Relaxed structures from a DFT study of interstitial O near the interface of amorphous HfO2 on amorphous InGaZnO4

They can include metastable forms and reference structures, such as a clean host or a free molecule. Learned potentials proposed many of the starting structures, and made any amorphous part.

A periodic cell (Ga20Hf40In20O161Zn20, charge +2), relaxed in r2SCAN:
261
Lattice="11 0 0 0 11 0 0 0 26.3517" pbc="T T T"
O 7.86 1.028 0.073
O 6.067 8.398 0.118
In 1.725 9.314 0.242
O 4.368 5.723 0.444
O 5.182 0.091 0.459
Ga 0.874 4.346 0.725
O 3.445 8.274 0.676
In 9.525 2.187 0.888
O 10.377 5.604 0.907
Zn 5.231 2.035 0.995
O 0.209 7.969 1.121
Zn 6.977 7.505 1.618
O 7.612 9.794 1.555
O 7.181 5.426 1.697
In 4.838 9.577 1.825
In 1.882 1.055 1.913
In 9.705 9.582 1.861
O 0.753 10.304 1.851
O 0.743 2.848 1.984
O 1.846 5.372 1.995
Zn 7.263 0.616 2.053
O 3.663 2.163 2.193
In 3.641 6.606 2.241
O 6.649 2.433 2.332
Ga 8.996 5.519 2.257
O 8.783 7.473 2.291
Ga 0.653 6.778 2.477
O 9.248 0.849 2.631
O 9.224 3.668 2.655
O 5.364 7.765 2.796
O 3.212 10.459 2.842
Zn 2.956 3.78 2.908
Zn 6.206 4.21 2.932
O 1.986 7.84 3.128
O 5.867 10.902 3.382
O 4.514 4.882 3.47
O 10.452 5.949 3.647
Ga 1.622 9.627 3.584
Zn 4.229 0.954 3.718
In 0.108 3.857 3.797
Zn 8.172 2.461 3.881
O 10.327 9.302 3.923
O 1.225 0.629 4.096
O 7.664 6.005 4.528
In 9.124 7.62 4.531
In 10.194 0.383 4.599
O 1.997 4.006 4.592
In 5.788 7.209 4.777
Ga 6.84 10.402 4.841
O 3.671 6.825 4.942
O 6.763 3.291 5.016
O 7.294 8.675 4.977
O 8.168 0.702 5.226
O 10.186 2.647 5.194
O 3.74 1.747 5.394
O 2.069 9.444 5.44
In 3.648 4.814 5.568
Ga 7.264 4.828 5.891
In 2.023 0.632 6.095
Zn 5.426 2.174 6.072
Ga 2.995 8.013 6.126
O 5.973 0.092 6.333
O 5.638 5.613 6.326
O 9.912 7.531 6.486
O 10.96 10.749 6.497
O 4.761 8.465 6.717
Zn 0.39 8.806 6.779
Ga 10.629 3.066 6.943
Ga 7.736 0.985 7.089
O 0.071 4.777 7.433
O 8.335 4.897 7.393
O 1.823 7.44 7.405
Ga 4.877 10.139 7.475
O 0.996 1.934 7.605
O 3.283 4.508 7.595
Ga 9.759 6.107 7.592
O 6.454 2.252 7.71
Zn 5.545 6.959 7.747
O 3.146 10.731 7.709
O 9.185 2.176 7.763
Zn 1.738 5.619 8.098
O 8.45 10.601 8.074
In 10.398 0.399 8.438
O 7.199 7.26 8.691
O 0.589 9.54 8.836
In 7.802 3.472 8.926
O 5.74 10.402 9.065
Zn 2.019 2.275 9.165
Ga 2.369 9.997 9.249
Ga 4.191 4.53 9.283
O 4.522 6.434 9.293
O 10.254 6.679 9.338
In 7.577 9.178 9.258
Zn 5.505 1.407 9.434
O 3.935 2.67 9.553
O 6.098 4.464 10.041
O 3.634 8.893 9.985
O 2.402 5.398 10.126
Ga 10.901 8.336 10.074
O 2.157 0.465 10.287
O 7.175 1.955 10.275
O 10.104 0.945 10.402
O 8.998 3.976 10.605
In 6.341 6.58 10.559
Ga 3.154 7.138 10.556
O 9.277 9.042 10.606
Ga 9.626 5.697 10.787
O 1.36 2.757 10.956
Ga 4.933 9.848 11.026
O 1.393 7.898 11.083
O 6.486 8.758 11.1
In 8.325 0.649 11.347
O 5.062 0.673 11.296
Zn 0.649 0.603 11.555
In 3.385 1.841 11.573
Ga 1.709 4.413 11.65
O 8.182 6.44 11.638
Zn 6.777 3.355 11.71
O 10.991 5.208 11.916
O 4.561 6.755 11.925
O 3.507 3.92 12.151
In 9.857 3.236 12.454
In 8.584 8.44 12.551
O 0.285 9.949 12.566
O 4.257 9.458 12.741
O 7.923 2.162 12.882
Ga 4.487 5.21 12.912
Ga 1.051 8.32 12.962
O 8.099 10.501 13.017
O 10.761 1.549 13.187
O 6.217 4.53 13.198
O 2.642 1.004 13.322
O 10.388 7.479 13.366
Zn 5.51 8.232 13.389
O 2.017 6.676 13.451
O 1.163 3.908 13.591
Zn 7.758 5.808 13.749
O 7.206 7.639 13.861
Zn 10.236 10.71 13.929
O 9.362 4.609 14.003
Hf 0.228 5.723 14.124
Zn 3.255 10.297 14.112
Hf 1.412 2.104 14.447
Hf 7.418 0.972 14.605
O 4.26 5.475 14.747
O 1.857 8.839 14.724
O 5.655 2.252 15.059
O 4.728 8.198 15.238
Hf 3.002 7.105 15.263
Hf 5.676 4.221 15.441
O 8.951 10.869 15.391
O 0.665 0.312 15.512
O 8.413 2.356 15.715
O 6.07 10.802 15.662
O 2.869 2.59 15.824
O 7.317 5.267 15.796
O 1.663 5.631 15.835
O 0.06 2.79 15.908
O 10.217 6.011 15.913
O 3.347 10.679 16.026
Hf 9.263 4.232 16.186
Hf 4.498 1.22 16.461
Hf 9.993 1.137 16.564
Hf 5.844 9.023 16.712
Hf 1.32 9.727 16.681
O 7.529 8.004 16.904
O 2.407 7.84 17.122
O 10.821 8.253 17.109
O 5.352 4.241 17.382
Hf 0.625 6.408 17.445
Hf 1.791 3.354 17.462
O 10.937 4.331 17.638
O 5.065 7.338 17.75
O 10.49 10.594 17.824
O 8.429 4.623 17.95
Hf 6.901 6.145 17.933
O 5.83 1.349 17.981
Hf 9.082 8.755 18.123
O 3.46 2.212 18.223
O 9.348 1.986 18.289
O 2.277 10.242 18.323
O 5.132 9.819 18.503
O 7.967 10.383 18.534
O 2.143 5.131 18.567
O 1.023 1.996 18.652
Hf 3.536 8.48 18.976
Hf 5.222 3.006 19.104
O 8.185 7.14 19.128
Hf 9.885 3.773 19.305
O 10.607 6.089 19.323
Hf 9.675 0.427 19.631
O 6.5 4.797 19.597
Hf 6.336 0.152 19.747
Hf 2.534 0.818 19.662
O 1.655 7.761 19.66
O 5.737 5.93 19.837
O 9.989 8.89 19.964
O 6.867 2.294 20.127
O 4.538 1.226 20.331
Hf 1.392 5.761 20.37
O 0.517 0.164 20.601
O 8.706 4.746 20.624
O 2.957 9.918 20.604
O 0.453 4.02 20.73
O 4.19 7.626 20.685
O 9.705 2.184 20.76
O 4.393 3.853 20.784
O 8.139 0.095 20.909
Hf 9.281 6.718 20.912
Hf 0.811 9.11 21.03
O 2.286 2.037 21.343
O 5.973 9.908 21.442
Hf 7.434 3.489 21.661
O 0.175 7.04 21.744
Hf 4.593 5.775 21.762
O 7.871 7.823 21.82
Hf 0.391 2.217 21.865
O 2.509 5.912 22.023
Hf 4.15 9.241 22.25
Hf 4.111 2.325 22.309
O 6.508 5.198 22.278
Hf 7.91 9.76 22.403
O 2.069 8.691 22.613
O 10.055 9.535 22.577
O 4.015 0.229 22.826
O 6.128 2.385 22.863
O 9.005 5.737 22.873
O 5.076 7.387 23.106
O 8.622 2.973 23.221
O 4.114 4.278 23.233
O 0.618 0.797 23.447
O 0.365 3.374 23.512
Hf 1.494 6.979 23.486
Hf 7.261 6.715 23.55
O 8.512 0.129 24.015
O 7.272 8.738 24.123
O 3.246 2.108 24.283
Hf 9.681 4.407 24.339
Hf 10.395 10.416 24.375
O 3.956 9.265 24.509
O 6.112 0.29 24.555
Hf 7.284 1.992 24.569
O 0.082 6.012 24.625
O 2.949 6.349 24.699
Hf 4.109 0.241 24.868
O 5.886 5.832 24.885
O 0.596 8.615 24.892
Hf 1.192 2.061 25.004
Hf 4 4.345 25.209
O 8.471 6.292 25.273
Hf 4.574 7.42 25.341
O 8.254 3.557 25.637
O 5.569 3.05 25.711
Hf 7.259 10.018 25.784
O 10.772 0.819 25.913
O 10.748 3.363 25.918
Hf 10.132 7.262 25.891
O 9.287 9.25 25.924
O 2.264 3.678 26.021
O 2.368 0.383 26.109
Zn 6.9 4.851 26.232

A periodic cell (Ga20Hf40In20O161Zn20, charge +2), relaxed in r2SCAN:
261
Lattice="11 0 0 0 11 0 0 0 26.3517" pbc="T T T"
O 7.81 1.005 0.067
O 6.019 8.367 0.111
In 1.688 9.289 0.249
O 5.144 0.065 0.459
O 4.336 5.697 0.454
Ga 0.826 4.331 0.74
O 3.407 8.253 0.692
In 9.455 2.18 0.897
O 10.318 5.579 0.912
Zn 5.198 2.011 1.007
O 0.184 7.948 1.125
Zn 6.959 7.519 1.625
O 7.566 9.769 1.554
O 7.149 5.432 1.72
In 4.804 9.559 1.831
In 1.851 1.042 1.919
In 9.672 9.585 1.864
O 0.726 10.289 1.854
Zn 7.226 0.593 2.049
O 0.733 2.847 2.008
O 1.808 5.368 1.996
O 3.635 2.148 2.197
O 6.634 2.423 2.314
Ga 8.958 5.518 2.294
In 3.616 6.588 2.255
O 8.774 7.477 2.279
Ga 0.633 6.777 2.487
O 9.224 0.83 2.619
O 9.2 3.66 2.673
O 5.342 7.755 2.797
O 3.187 10.445 2.846
Zn 2.915 3.76 2.913
Zn 6.172 4.192 2.93
O 1.964 7.83 3.148
O 5.84 10.892 3.384
O 4.478 4.864 3.461
Ga 1.597 9.618 3.593
Zn 4.203 0.939 3.721
O 10.431 5.95 3.655
In 0.092 3.864 3.805
Zn 8.138 2.446 3.865
O 10.324 9.315 3.925
O 1.224 0.625 4.095
O 7.677 6.026 4.504
In 9.13 7.639 4.534
In 10.196 0.4 4.597
O 1.979 4.018 4.606
In 5.792 7.229 4.772
Ga 6.842 10.418 4.831
O 3.675 6.828 4.942
O 6.744 3.319 4.979
O 7.302 8.693 4.972
O 8.171 0.724 5.21
O 10.211 2.639 5.206
O 3.734 1.758 5.387
O 2.067 9.443 5.45
In 3.654 4.815 5.555
Ga 7.277 4.842 5.86
In 2.031 0.641 6.098
Zn 5.424 2.189 6.059
Ga 3.011 8.019 6.129
O 5.984 0.124 6.313
O 5.657 5.631 6.307
O 9.947 7.558 6.474
O 10.977 10.768 6.492
O 4.782 8.485 6.69
Zn 0.424 8.826 6.78
Ga 10.666 3.077 6.944
Ga 7.752 1.012 7.081
O 8.366 4.929 7.348
O 0.102 4.791 7.424
O 1.855 7.45 7.425
Ga 4.907 10.157 7.458
O 1.028 1.947 7.627
O 3.308 4.49 7.581
Ga 9.797 6.126 7.568
O 6.481 2.294 7.668
Zn 5.59 6.985 7.718
O 3.176 10.745 7.704
O 9.212 2.197 7.755
Zn 1.772 5.619 8.087
O 8.485 10.636 8.067
In 10.434 0.424 8.428
O 7.23 7.296 8.678
O 0.655 9.585 8.844
In 7.825 3.511 8.876
O 5.787 10.429 9.023
Zn 2.062 2.299 9.186
O 4.533 6.465 9.236
In 7.594 9.217 9.245
Ga 4.235 4.546 9.253
O 10.297 6.715 9.307
Ga 2.437 10.039 9.268
Zn 5.52 1.391 9.43
O 3.974 2.688 9.578
O 6.135 4.515 9.99
O 3.682 8.942 10.049
O 2.443 5.397 10.104
Ga 10.951 8.362 10.053
O 7.196 1.992 10.222
O 2.234 0.508 10.307
O 10.162 0.981 10.392
O 9.054 4.016 10.541
In 6.361 6.628 10.538
Ga 3.185 7.158 10.504
O 9.331 9.08 10.586
Ga 9.673 5.732 10.75
O 1.347 2.776 10.975
O 1.43 7.889 11.067
O 6.546 8.793 11.101
Ga 4.963 9.832 11.169
O 5.125 0.658 11.322
In 8.353 0.681 11.268
Zn 0.706 0.642 11.537
In 3.466 1.842 11.609
Zn 6.854 3.408 11.638
Ga 1.756 4.431 11.628
O 8.227 6.47 11.604
O 4.574 6.789 11.846
O 0.041 5.252 11.893
O 3.54 3.926 12.144
In 9.977 3.255 12.361
In 8.605 8.479 12.515
O 0.452 9.99 12.578
O 8.051 2.245 12.774
Ga 4.503 5.27 12.829
O 4.321 9.434 12.887
Ga 1.134 8.338 12.956
O 8.16 10.55 12.952
O 6.26 4.597 13.093
O 10.834 1.567 13.186
O 2.734 1.037 13.39
O 10.442 7.534 13.352
O 2.063 6.748 13.508
O 1.215 3.959 13.585
Zn 5.595 8.274 13.585
Zn 7.849 5.815 13.654
O 7.292 7.631 13.862
Zn 10.372 10.715 13.914
O 9.421 4.618 13.957
Hf 0.263 5.765 14.109
Zn 3.312 10.35 14.247
Hf 1.444 2.144 14.441
Hf 7.566 1.046 14.472
O 4.294 5.536 14.651
O 5.742 2.269 14.796
O 1.919 8.89 14.853
Hf 5.731 4.232 15.247
O 9.096 10.928 15.309
Hf 3.029 7.108 15.358
O 4.77 8.239 15.438
O 0.781 0.339 15.6
O 6.364 10.943 15.641
O 8.48 2.383 15.676
O 7.348 5.226 15.781
O 2.843 2.607 15.855
O 0.087 2.828 15.891
O 1.673 5.657 15.877
O 10.227 6.032 15.884
Hf 9.299 4.238 16.134
O 3.822 10.725 16.119
Hf 4.625 1.521 16.429
Hf 10.043 1.173 16.574
Hf 5.747 9.454 16.727
Hf 1.161 9.666 16.755
O 5.186 3.658 17.034
O 4.764 6.45 17.004
O 7.255 8.133 17.02
O 2.353 7.861 17.228
O 10.704 8.227 17.163
Hf 1.779 3.381 17.481
Hf 0.566 6.396 17.483
O 10.903 4.345 17.633
O 10.395 10.582 17.81
O 8.431 4.596 17.92
Hf 7.006 6.041 17.903
O 5.737 1.241 18.053
Hf 8.922 8.786 18.132
O 4.887 7.075 18.163
O 9.282 1.965 18.286
O 3.379 2.293 18.332
O 2.191 10.301 18.304
O 0.93 2.018 18.629
O 2.079 5.174 18.608
O 5.055 9.661 18.635
O 7.839 10.425 18.572
Hf 5.194 3.127 19.121
O 8.166 7.133 19.13
Hf 3.297 8.56 19.128
O 5.979 5.024 19.214
Hf 9.853 3.728 19.302
O 10.537 6.067 19.348
Hf 9.566 0.405 19.648
Hf 2.465 0.878 19.658
O 1.47 7.803 19.742
Hf 6.232 0.171 19.848
O 9.853 9.046 19.96
O 6.787 2.373 20.165
O 4.476 1.234 20.395
Hf 1.304 5.763 20.419
O 8.584 4.69 20.512
O 0.43 0.19 20.616
O 2.889 9.94 20.634
O 4.098 7.513 20.678
O 9.624 2.175 20.775
O 4.239 3.87 20.792
O 0.383 4.009 20.754
Hf 9.18 6.588 20.928
O 8.031 0.129 20.968
Hf 0.609 9.148 21.125
O 2.206 2.027 21.364
O 5.901 9.859 21.497
Hf 7.444 3.494 21.71
Hf 4.491 5.707 21.765
O 0.033 7.005 21.789
O 7.851 7.78 21.841
Hf 0.31 2.192 21.889
O 2.403 5.888 22.08
O 6.422 5.217 22.162
Hf 4.048 2.31 22.317
Hf 4.067 9.213 22.306
Hf 7.843 9.721 22.418
O 1.984 8.671 22.616
O 10.022 9.522 22.588
O 3.949 0.202 22.847
O 6.062 2.41 22.877
O 8.854 5.577 22.865
O 4.993 7.363 23.125
O 8.587 2.877 23.273
O 4.046 4.275 23.253
O 0.552 0.775 23.463
O 0.305 3.353 23.537
Hf 7.174 6.678 23.546
Hf 1.413 6.967 23.522
O 8.451 0.056 24.034
O 7.204 8.697 24.121
O 3.18 2.088 24.283
Hf 9.614 4.37 24.365
Hf 10.333 10.4 24.421
O 6.057 0.262 24.544
O 3.884 9.251 24.529
Hf 7.196 1.98 24.596
O 10.983 5.994 24.627
O 2.865 6.348 24.741
Hf 4.057 0.235 24.885
O 5.815 5.777 24.866
O 0.531 8.596 24.912
Hf 1.138 2.041 25.017
Hf 3.957 4.323 25.235
O 8.392 6.292 25.279
Hf 4.514 7.393 25.351
O 5.495 2.99 25.699
O 8.18 3.55 25.664
Hf 7.204 9.993 25.783
O 10.718 0.791 25.929
O 10.694 3.332 25.945
Hf 10.062 7.236 25.922
O 9.231 9.225 25.941
O 2.21 3.662 26.029
O 2.32 0.371 26.121
Zn 6.887 4.905 26.243

A periodic cell (Ga20Hf40In20O161Zn20, charge +2), relaxed in r2SCAN:
261
Lattice="11 0 0 0 11 0 0 0 26.3517" pbc="T T T"
O 7.875 1.003 0.089
O 6.068 8.394 0.106
In 1.721 9.312 0.236
O 4.358 5.731 0.434
O 5.163 0.107 0.489
Ga 0.882 4.35 0.716
O 3.44 8.273 0.685
In 9.536 2.2 0.889
O 10.396 5.613 0.921
Zn 5.227 2.054 1
O 0.205 7.976 1.113
Zn 6.972 7.485 1.603
O 7.616 9.781 1.566
O 7.178 5.413 1.686
In 4.835 9.574 1.836
O 0.75 10.306 1.847
In 1.881 1.053 1.92
In 9.708 9.579 1.859
Zn 7.263 0.611 2.05
O 0.737 2.847 1.976
O 1.853 5.367 1.995
O 3.659 2.164 2.2
In 3.637 6.607 2.248
O 6.65 2.429 2.337
Ga 8.993 5.517 2.251
O 8.777 7.465 2.291
Ga 0.644 6.77 2.463
O 9.248 0.855 2.633
O 9.224 3.67 2.652
O 5.366 7.759 2.79
Zn 2.955 3.781 2.91
Zn 6.211 4.21 2.939
O 3.207 10.453 2.852
O 1.974 7.834 3.125
O 5.868 10.898 3.382
O 4.516 4.879 3.469
O 10.45 5.948 3.648
Ga 1.612 9.621 3.583
Zn 4.229 0.95 3.719
In 0.106 3.858 3.794
Zn 8.174 2.456 3.878
O 10.328 9.3 3.921
O 1.22 0.63 4.096
O 7.658 6.001 4.524
In 9.123 7.615 4.527
In 10.191 0.382 4.597
O 1.994 4.007 4.593
In 5.788 7.208 4.775
Ga 6.84 10.399 4.842
O 3.67 6.826 4.935
O 6.761 3.29 5.012
O 7.294 8.672 4.98
O 8.166 0.7 5.228
O 10.182 2.648 5.191
O 3.735 1.744 5.392
O 2.06 9.441 5.439
In 3.645 4.815 5.567
Ga 7.259 4.826 5.888
In 2.018 0.632 6.093
Zn 5.422 2.174 6.066
Ga 2.99 8.011 6.122
O 5.969 0.091 6.331
O 5.633 5.612 6.325
O 9.907 7.531 6.484
O 10.956 10.748 6.496
O 4.755 8.463 6.715
Zn 0.386 8.805 6.775
Ga 10.624 3.066 6.94
Ga 7.729 0.985 7.088
O 0.066 4.776 7.433
O 8.33 4.898 7.39
O 1.819 7.437 7.401
Ga 4.87 10.139 7.471
O 0.99 1.934 7.605
O 3.278 4.51 7.594
Ga 9.754 6.107 7.59
O 6.447 2.255 7.704
Zn 5.538 6.957 7.746
O 3.14 10.732 7.707
O 9.18 2.175 7.761
Zn 1.732 5.618 8.096
O 8.444 10.603 8.075
In 10.393 0.399 8.435
O 7.193 7.257 8.69
O 0.584 9.538 8.836
In 7.795 3.473 8.919
O 5.732 10.403 9.06
Zn 2.008 2.277 9.168
Ga 2.363 9.998 9.247
Ga 4.182 4.531 9.284
O 4.514 6.436 9.294
O 10.247 6.678 9.336
In 7.567 9.177 9.252
Zn 5.494 1.406 9.431
O 3.926 2.671 9.555
O 6.091 4.466 10.042
O 3.623 8.892 9.986
O 2.396 5.395 10.128
Ga 10.894 8.335 10.073
O 2.146 0.464 10.287
O 7.166 1.956 10.265
O 10.098 0.944 10.4
O 8.989 3.976 10.602
In 6.331 6.582 10.56
Ga 3.145 7.137 10.558
O 9.269 9.041 10.601
Ga 9.62 5.696 10.784
O 1.35 2.758 10.959
Ga 4.924 9.846 11.03
O 1.381 7.89 11.086
O 6.479 8.757 11.092
O 5.053 0.672 11.293
In 8.313 0.653 11.336
Zn 0.638 0.588 11.554
In 3.377 1.841 11.572
O 8.177 6.438 11.639
Zn 6.772 3.365 11.7
Ga 1.701 4.414 11.654
O 10.981 5.205 11.918
O 4.548 6.751 11.929
O 3.498 3.918 12.161
In 9.855 3.232 12.446
In 8.571 8.45 12.544
O 0.27 9.934 12.566
O 4.242 9.448 12.737
O 7.91 2.17 12.872
Ga 4.469 5.213 12.922
Ga 1.033 8.302 12.965
O 8.078 10.509 13.005
O 10.747 1.54 13.183
O 6.212 4.543 13.196
O 2.635 1.004 13.323
O 10.369 7.467 13.377
Zn 5.492 8.225 13.396
O 2.001 6.66 13.456
O 1.149 3.9 13.591
Zn 7.783 5.823 13.721
O 7.197 7.648 13.853
Zn 10.231 10.703 13.932
O 9.36 4.587 14.009
Hf 0.205 5.707 14.134
Zn 3.235 10.284 14.101
Hf 1.395 2.094 14.442
Hf 7.402 0.974 14.585
O 1.839 8.826 14.728
O 4.255 5.461 14.768
O 5.623 2.26 15.029
Hf 2.978 7.096 15.273
O 4.705 8.19 15.253
Hf 5.714 4.223 15.399
O 8.93 10.878 15.375
O 0.651 0.307 15.497
O 6.042 10.816 15.632
O 8.378 2.364 15.713
O 7.348 5.304 15.747
O 2.834 2.576 15.839
O 1.624 5.621 15.837
O 0.047 2.794 15.917
O 10.178 5.994 15.929
O 3.327 10.678 16.014
Hf 9.218 4.223 16.214
Hf 4.468 1.228 16.426
Hf 9.977 1.132 16.559
Hf 5.838 9.042 16.693
Hf 1.311 9.723 16.686
O 7.524 7.997 16.859
O 2.406 7.828 17.131
O 10.812 8.244 17.109
O 5.543 4.271 17.367
Hf 0.574 6.385 17.447
Hf 1.711 3.335 17.462
O 10.832 4.303 17.689
Hf 6.907 6.184 17.828
O 5.119 7.376 17.792
O 10.504 10.588 17.784
O 5.8 1.378 17.938
O 8.309 4.604 17.981
Hf 9.071 8.745 18.129
O 3.461 2.302 18.244
O 9.33 1.95 18.29
O 2.293 10.244 18.318
O 5.129 9.843 18.481
O 7.948 10.368 18.479
O 1.027 1.923 18.615
O 2.033 5.117 18.553
Hf 5.233 3.04 19.044
Hf 3.549 8.487 18.995
O 8.134 7.152 19.134
O 10.542 6.147 19.329
Hf 9.756 3.728 19.352
O 4.447 5.329 19.497
Hf 9.727 0.379 19.63
Hf 6.353 0.178 19.711
Hf 2.558 0.812 19.654
O 5.777 5.679 19.685
O 1.672 7.768 19.682
O 10.008 9.044 19.925
O 6.94 2.348 19.993
O 4.562 1.212 20.301
Hf 1.335 5.781 20.367
O 0.598 0.187 20.621
O 8.535 4.707 20.61
O 2.978 9.926 20.605
O 0.369 4.045 20.722
O 4.265 7.685 20.705
O 9.767 2.119 20.753
O 8.142 0.103 20.864
Hf 9.216 6.625 20.938
O 5.011 3.671 21.018
Hf 0.815 9.12 21.039
O 2.352 2.161 21.28
O 5.988 9.947 21.443
Hf 7.205 3.502 21.667
Hf 4.624 5.795 21.719
O 0.144 7.044 21.734
Hf 0.438 2.221 21.834
O 7.889 7.843 21.817
O 2.518 5.903 21.976
Hf 4.172 9.232 22.249
O 6.519 5.304 22.315
Hf 4.136 2.255 22.352
Hf 7.915 9.78 22.373
O 2.083 8.675 22.604
O 10.08 9.571 22.553
O 4.005 0.22 22.849
O 6.126 2.267 22.938
O 9.013 5.783 22.9
O 5.064 7.398 23.108
O 8.534 3.042 23.184
O 4.078 4.277 23.197
O 0.666 0.801 23.436
O 0.342 3.359 23.497
Hf 1.494 6.964 23.466
Hf 7.286 6.751 23.588
O 8.536 0.166 23.99
O 7.298 8.77 24.11
O 3.282 2.113 24.322
Hf 9.668 4.395 24.303
Hf 10.416 10.425 24.358
O 3.945 9.263 24.529
O 6.121 0.261 24.598
Hf 7.337 1.955 24.576
O 0.084 6.006 24.618
O 2.942 6.338 24.682
Hf 4.117 0.226 24.905
O 5.874 5.829 24.887
O 0.602 8.615 24.876
Hf 1.195 2.069 25.003
Hf 4.002 4.333 25.176
O 8.458 6.299 25.318
Hf 4.553 7.413 25.345
O 8.284 3.528 25.648
O 5.587 3.077 25.73
Hf 7.277 9.998 25.796
O 10.772 0.832 25.892
O 10.76 3.377 25.907
Hf 10.139 7.254 25.881
O 9.302 9.258 25.91
O 2.272 3.685 26.013
O 2.363 0.382 26.117
Zn 6.896 4.809 26.223
